Relaxed crystal structures

Ag2MnCl5 (P1), relaxed in HSE06:
{"group": "P1", "cell": {"a": 6.063, "b": 6.864, "c": 6.918, "alpha": 74.41, "beta": 63.35, "gamma": 63.49}, "sites": [["Ag", "1a", 0, 0, 0], ["Ag", "1a", 0.4297, 0.5304, 0.5979], ["Mn", "1a", 0.7989, 0.9218, 0.6027], ["Cl", "1a", 0.0819, 0.705, 0.3257], ["Cl", "1a", 0.381, 0.9156, 0.6251], ["Cl", "1a", 0.592, 0.1502, 0.8729], ["Cl", "1a", 0.8029, 0.2214, 0.3524], ["Cl", "1a", 0.9036, 0.6317, 0.8394]]}

CsTlMnCl6 (F-43m), relaxed in HSE06:
{"group": "F-43m", "cell": {"a": 10.288}, "sites": [["Cs", "4c", 0.25, 0.25, 0.25], ["Tl", "4b", 0.5, 0.5, 0.5], ["Mn", "4a", 0, 0, 0], ["Cl", "24f", 0.2466, 0, 0]]}

MnPdCl6 (R-3), relaxed in HSE06:
{"group": "R-3", "cell": {"a": 6.131, "c": 16.537}, "sites": [["Mn", "3a", 0, 0, 0], ["Pd", "3b", 0, 0, 0.5], ["Cl", "18f", 0.3312, 0.3546, 0.086]]}

Cs2HgMnCl6 (I4/mmm), relaxed in HSE06:
{"group": "I4/mmm", "cell": {"a": 7.582, "c": 10.357}, "sites": [["Cs", "4d", 0, 0.5, 0.25], ["Hg", "2a", 0, 0, 0], ["Mn", "2b", 0, 0, 0.5], ["Cl", "4e", 0, 0, 0.2346], ["Cl", "8h", 0.2693, 0.2693, 0]]}

Cs2MnI2Cl4 (I4/mmm), relaxed in HSE06:
{"group": "I4/mmm", "cell": {"a": 8.223, "c": 9.355}, "sites": [["Cs", "4d", 0, 0.5, 0.25], ["Mn", "2a", 0, 0, 0], ["Cl", "8h", 0.1943, 0.1943, 0], ["I", "4e", 0, 0, 0.3321]]}

Cs2MnCl7 (I4/mmm), relaxed in HSE06:
{"group": "I4/mmm", "cell": {"a": 7.941, "c": 10.247}, "sites": [["Cs", "4d", 0, 0.5, 0.25], ["Cl", "2b", 0, 0, 0.5], ["Mn", "2a", 0, 0, 0], ["Cl", "8h", 0.2008, 0.2008, 0], ["Cl", "4e", 0, 0, 0.279]]}

Rb2MnBrCl6 (C2/m), relaxed in HSE06:
{"group": "C2/m", "cell": {"a": 11.729, "b": 7.171, "c": 8.955, "beta": 122.2}, "sites": [["Rb", "4i", 0.2726, 0, 0.7558], ["Mn", "2a", 0, 0, 0], ["Br", "2d", 0, 0.5, 0.5], ["Cl", "4i", 0.2599, 0, 0.3599], ["Cl", "8j", 0.0633, 0.2221, 0.8813]]}

K2MnCl6 (Fm-3m), relaxed in HSE06:
{"group": "Fm-3m", "cell": {"a": 9.841}, "sites": [["K", "8c", 0.25, 0.25, 0.25], ["Mn", "4a", 0, 0, 0], ["Cl", "24e", 0.2312, 0, 0]]}

Cs4TlAgMn2Cl12 (Cmmm), relaxed in HSE06:
{"group": "Cmmm", "cell": {"a": 10.602, "b": 10.735, "c": 10.618}, "sites": [["Cs", "8m", 0.25, 0.25, 0.253], ["Tl", "2a", 0, 0, 0], ["Ag", "2c", 0.5, 0, 0.5], ["Mn", "2b", 0.5, 0, 0], ["Mn", "2d", 0, 0, 0.5], ["Cl", "4g", 0.2681, 0, 0], ["Cl", "4h", 0.2627, 0, 0.5], ["Cl", "4i", 0, 0.2679, 0], ["Cl", "4j", 0, 0.2129, 0.5], ["Cl", "4k", 0, 0, 0.2842], ["Cl", "4l", 0, 0.5, 0.226]]}

CsTlMnCl6 (F-43m), relaxed in HSEsol:
{"group": "F-43m", "cell": {"a": 10.148}, "sites": [["Cs", "4c", 0.25, 0.25, 0.25], ["Tl", "4b", 0.5, 0.5, 0.5], ["Mn", "4a", 0, 0, 0], ["Cl", "24f", 0.2459, 0, 0]]}

Cs2MnSnCl6 (Fm-3m), relaxed in HSE06:
{"group": "Fm-3m", "cell": {"a": 10.732}, "sites": [["Cs", "8c", 0.25, 0.25, 0.25], ["Sn", "4b", 0.5, 0.5, 0.5], ["Mn", "4a", 0, 0, 0], ["Cl", "24e", 0.2375, 0, 0]]}

Cu2MnCl4 (I-42m), relaxed in HSE06:
{"group": "I-42m", "cell": {"a": 5.518, "c": 10.963}, "sites": [["Mn", "2a", 0, 0, 0], ["Cu", "4d", 0, 0.5, 0.25], ["Cl", "8i", 0.2458, 0.2458, 0.129]]}
